Relaxed structures: HfZrTi6Ge4

In HfZrTi6Ge4, every Ti atom was replaced by V or Ta. Each began in the structure of HfZrTi6Ge4, and the atoms and the lattice relaxed within its symmetry.

HfZrTi6Ge4 (Amm2), relaxed in PBEsol:
{"group": "Amm2", "cell": {"a": 5.229, "b": 5.229, "c": 14.582}, "sites": [["Ge", "2a", 0, 0, 0.1833], ["Ge", "2a", 0, 0, 0.4521], ["Ge", "2b", 0.5, 0, 0.6842], ["Ge", "2b", 0.5, 0, 0.9521], ["Hf", "2a", 0, 0, 0.9988], ["Ti", "2a", 0, 0, 0.6396], ["Ti", "2b", 0.5, 0, 0.1395], ["Ti", "8f", 0.2496, 0.2498, 0.8169], ["Zr", "2b", 0.5, 0, 0.4994]]}

HfZrV6Ge4 (Amm2), relaxed in PBEsol:
{"group": "Amm2", "cell": {"a": 5.077, "b": 5.077, "c": 13.998}, "sites": [["Ge", "2a", 0, 0, 0.1852], ["Ge", "2a", 0, 0, 0.4484], ["Ge", "2b", 0.5, 0, 0.6863], ["Ge", "2b", 0.5, 0, 0.9483], ["Hf", "2a", 0, 0, 0.9971], ["V", "2a", 0, 0, 0.6445], ["V", "2b", 0.5, 0, 0.1446], ["V", "8f", 0.2493, 0.2499, 0.8161], ["Zr", "2b", 0.5, 0, 0.4981]]}

HfZrTa6Ge4 (Amm2), relaxed in PBEsol:
{"group": "Amm2", "cell": {"a": 5.384, "b": 5.384, "c": 14.423}, "sites": [["Ge", "2a", 0, 0, 0.545], ["Ge", "2a", 0, 0, 0.8198], ["Ge", "2b", 0.5, 0, 0.045], ["Ge", "2b", 0.5, 0, 0.3189], ["Hf", "2a", 0, 0, 0.0057], ["Ta", "2a", 0, 0, 0.3558], ["Ta", "2b", 0.5, 0, 0.8557], ["Ta", "8f", 0.2498, 0.2499, 0.1831], ["Zr", "2b", 0.5, 0, 0.5047]]}

HfZrV6Ge4 (Amm2), held on the lattice of HfZrTi6Ge4, relaxed in r2SCAN:
{"group": "Amm2", "cell": {"a": 5.294, "b": 5.292, "c": 14.631}, "sites": [["Ge", "2a", 0, 0, 0.1849], ["Ge", "2a", 0, 0, 0.4459], ["Ge", "2b", 0.5, 0, 0.6863], ["Ge", "2b", 0.5, 0, 0.9457], ["Hf", "2a", 0, 0, 0.9944], ["V", "2a", 0, 0, 0.651], ["V", "2b", 0.5, 0, 0.1513], ["V", "8f", 0.2487, 0.2496, 0.8153], ["Zr", "2b", 0.5, 0, 0.4962]]}

HfZrV6Ge4 (Amm2), held on the lattice of HfZrTi6Ge4, relaxed in PBEsol:
{"group": "Amm2", "cell": {"a": 5.229, "b": 5.229, "c": 14.582}, "sites": [["Ge", "2a", 0, 0, 0.554], ["Ge", "2a", 0, 0, 0.8143], ["Ge", "2b", 0.5, 0, 0.0542], ["Ge", "2b", 0.5, 0, 0.3131], ["Hf", "2a", 0, 0, 0.0039], ["V", "2a", 0, 0, 0.352], ["V", "2b", 0.5, 0, 0.8518], ["V", "8f", 0.249, 0.2498, 0.1843], ["Zr", "2b", 0.5, 0, 0.5026]]}
